Relaxed crystal structures

Ba2Pd12Ge7 (P-6), relaxed in r2SCAN:
{"group": "P-6", "cell": {"a": 10.363, "c": 3.972}, "sites": [["Ba", "1a", 0, 0, 0], ["Ba", "1d", "1/3", "2/3", 0.5], ["Pd", "3j", 0.105, 0.3885, 0], ["Pd", "3j", 0.397, 0.2116, 0], ["Pd", "3k", 0.0449, 0.7607, 0.5], ["Pd", "3k", 0.541, 0.1094, 0.5], ["Ge", "1e", "2/3", "1/3", 0], ["Ge", "3j", 0.0597, 0.6132, 0], ["Ge", "3k", 0.271, 0.0403, 0.5]]}

SrPt4Ge2 (P42/mnm), relaxed in r2SCAN:
{"group": "P4_2/mnm", "cell": {"a": 7.936, "c": 3.946}, "sites": [["Sr", "2a", 0, 0, 0], ["Pt", "8i", 0.1695, 0.5796, 0], ["Ge", "4f", 0.2748, 0.2748, 0]]}

YTaGe (P4/nmm), relaxed in r2SCAN:
{"group": "P4/nmm", "origin": 2, "cell": {"a": 4.006, "c": 7.89}, "sites": [["Y", "2c", 0.25, 0.25, 0.3522], ["Ta", "2a", 0.75, 0.25, 0], ["Ge", "2c", 0.25, 0.25, 0.7582]]}
